Relaxed point defects in Ti2CN (P4/mmm)

Each is one defect in a periodic cell, named by the atoms that it adds and removes. Nearby atoms may have rearranged, and its site needn't be the most stable one. Unless it was free, the lattice is the bulk crystal's, which may come from another functional.

Fe in place of one Ti atom (C18FeN18Ti35), relaxed in PBEsol:
72
Lattice="-3.0032 -3.0032 8.4873 6.0064 -6.0064 4.2437 3.0032 9.0096 0" pbc="T T T"
N 1.5 4.496 0.006
Ti 1.502 -1.473 2.124
C 0.024 0.024 2.12
C 2.979 0.023 2.123
Fe 1.502 1.502 2.122
Ti 4.479 1.501 2.12
C 2.98 2.979 2.124
Ti 1.501 4.476 2.119
Ti 4.496 4.497 2.118
C 3.003 6.006 2.122
C 5.995 6.001 2.125
N 4.511 -4.505 4.248
Ti 3.018 -2.99 4.244
Ti 6.029 -3.028 4.248
N -1.495 -1.499 4.244
N 1.503 -1.493 4.237
N 4.505 -1.502 4.244
Ti 0.03 0.03 4.233
Ti 2.981 0.025 4.239
Ti 5.992 -0.013 4.243
N 1.503 1.502 4.219
N 4.498 1.501 4.24
N 7.511 1.504 4.245
Ti 0.023 2.983 4.24
Ti 2.982 2.979 4.24
Ti 6.006 3.003 4.244
N 1.503 4.496 4.237
N 4.502 4.502 4.243
Ti 3.009 5.999 4.233
Ti -1.502 -1.503 6.313
Ti 1.504 -4.503 6.367
Ti 4.53 -4.504 6.368
C -0.001 -3.001 6.363
C 3.006 -3.006 6.362
C 6.03 -3.026 6.364
Ti 1.496 -1.496 6.364
Ti 4.515 -1.512 6.372
C 0 0 6.365
C 3.011 -0.007 6.365
C 6.018 0.005 6.363
Ti 1.502 1.503 6.418
Ti 4.499 1.502 6.37
Ti 7.517 1.51 6.37
C 0.001 3.001 6.368
C 3.002 3.002 6.366
C 6.009 3.007 6.363
Ti 1.502 4.505 6.365
Ti 3.008 -6.005 8.48
N 1.498 -4.498 8.489
N 4.513 -4.503 8.481
Ti -2.982 -2.979 8.491
Ti -0.023 -2.983 8.491
Ti 3.003 -3.003 8.487
N -1.503 -1.502 8.512
N 1.493 -1.503 8.494
N 4.508 -1.508 8.485
Ti -0.03 -0.03 8.498
Ti 2.998 -0.001 8.495
Ti 5.998 -0.016 8.481
N 1.495 1.499 8.487
N 4.505 1.502 8.487
Ti -0.006 3.01 8.498
Ti 3.012 3.019 8.494
N 1.5 4.514 8.494
C 2.996 -5.999 10.609
Ti 1.491 -4.494 10.602
Ti 4.511 -4.511 10.61
C 3.001 -3.001 10.612
Ti 4.503 -1.503 10.608
C 3 -0.004 10.612
C 6.008 0.001 10.609
Ti 4.511 1.501 10.605
